Relaxed surfaces of CuSbNa2 (Cmcm)

Miller indices refer to the conventional cell with roughly a = 9.3 Å, b = 7.6 Å, c = 5.7 Å. A slab's termination, or an adsorbate's site, needn't be the most stable one. Unless it was free, the lattice is the bulk crystal's, which may come from another functional.

A (110) slab (6 Cu, 12 Na and 6 Sb atoms), relaxed in r2SCAN+rVV10:
24
Lattice="5.4421 0 0 0 5.9851 0 0 0 32.1197" pbc="T T F"
Na 4.082 5.548 7.845
Sb 4.082 2.492 8.527
Na 1.361 3.687 9.297
Cu 2.77 1.185 10.231
Cu 5.393 1.185 10.231
Na 4.082 4.117 11.25
Sb 1.361 5.778 11.752
Na 1.361 2.702 12.985
Na 4.082 0.676 13.267
Sb 4.082 3.6 14.453
Na 1.361 5.241 15.005
Cu 0 2.261 16.06
Cu 2.721 2.261 16.06
Na 4.082 5.266 17.115
Sb 1.361 0.923 17.667
Na 1.361 3.846 18.853
Na 4.082 1.82 19.135
Sb 4.082 4.729 20.368
Na 1.361 0.405 20.87
Cu 0.049 3.337 21.889
Cu 2.672 3.337 21.889
Na 4.082 0.835 22.823
Sb 1.361 2.031 23.592
Na 1.361 4.96 24.275

A (310) slab (8 Cu, 16 Na and 8 Sb atoms), relaxed in r2SCAN+rVV10:
32
Lattice="5.4421 0 0 0 12.3304 0 0 0 24.9456" pbc="T T F"
Na 4.082 3.659 6.905
Sb 4.082 7.298 7.373
Na 4.082 10.139 8.338
Cu 0.044 5.548 8.424
Cu 2.677 5.548 8.424
Na 1.361 0.426 8.693
Na 1.361 8.123 8.685
Sb 1.361 3.45 8.784
Sb 4.082 0.191 10.202
Na 4.082 3.432 10.412
Na 4.082 7.423 10.588
Cu 0.004 10.602 11.065
Cu 2.717 10.602 11.065
Na 1.361 5.339 11.347
Na 1.361 1.53 11.591
Sb 1.361 8.682 11.881
Sb 4.082 5.295 13.064
Na 4.082 0.116 13.354
Na 4.082 8.637 13.599
Cu 2.725 3.374 13.881
Cu 5.438 3.374 13.881
Na 1.361 6.554 14.357
Na 1.361 10.544 14.534
Sb 1.361 1.455 14.744
Sb 4.082 10.527 16.162
Na 4.082 1.22 16.253
Na 4.082 5.853 16.26
Cu 2.765 8.429 16.522
Cu 5.398 8.429 16.522
Na 1.361 3.837 16.608
Sb 1.361 6.679 17.573
Na 1.361 10.317 18.041
